Relaxed structures from a DFT study of a free-standing (100) film of 4 cation layers cut from tetragonal (P42/nmc) ZrO2; indexed on a 3.6 × 3.6 × 5.2 Å cell, bare

They can include metastable forms, forms that only their symmetry keeps from distorting, and reference structures, such as a clean host or a free molecule. Many lattices were held, and may come from another functional. Learned potentials proposed many of the starting structures, and made any amorphous part.

A film (16 O and 8 Zr atoms), relaxed in r2SCAN+rVV10:
24
Lattice="5.2038 0 0 0 7.1895 0 0 0 19.7" pbc="T T F"
O 0.953 1.794 7.016
O 0.953 5.389 7.016
O 3.387 1.795 7.07
O 3.387 5.389 7.07
Zr 2.097 3.592 7.423
Zr 2.097 7.187 7.423
Zr 4.749 1.795 8.537
Zr 4.749 5.39 8.537
O 0.67 3.592 8.83
O 0.67 7.186 8.83
O 3.368 3.592 8.991
O 3.368 7.187 8.991
O 4.435 1.794 10.709
O 4.435 5.389 10.709
O 1.93 1.795 10.871
O 1.93 5.39 10.871
Zr 3.054 3.592 11.163
Zr 3.054 7.186 11.163
Zr 0.503 1.794 12.277
Zr 0.503 5.389 12.277
O 4.417 3.592 12.63
O 4.417 7.187 12.63
O 1.647 3.592 12.684
O 1.647 7.187 12.684
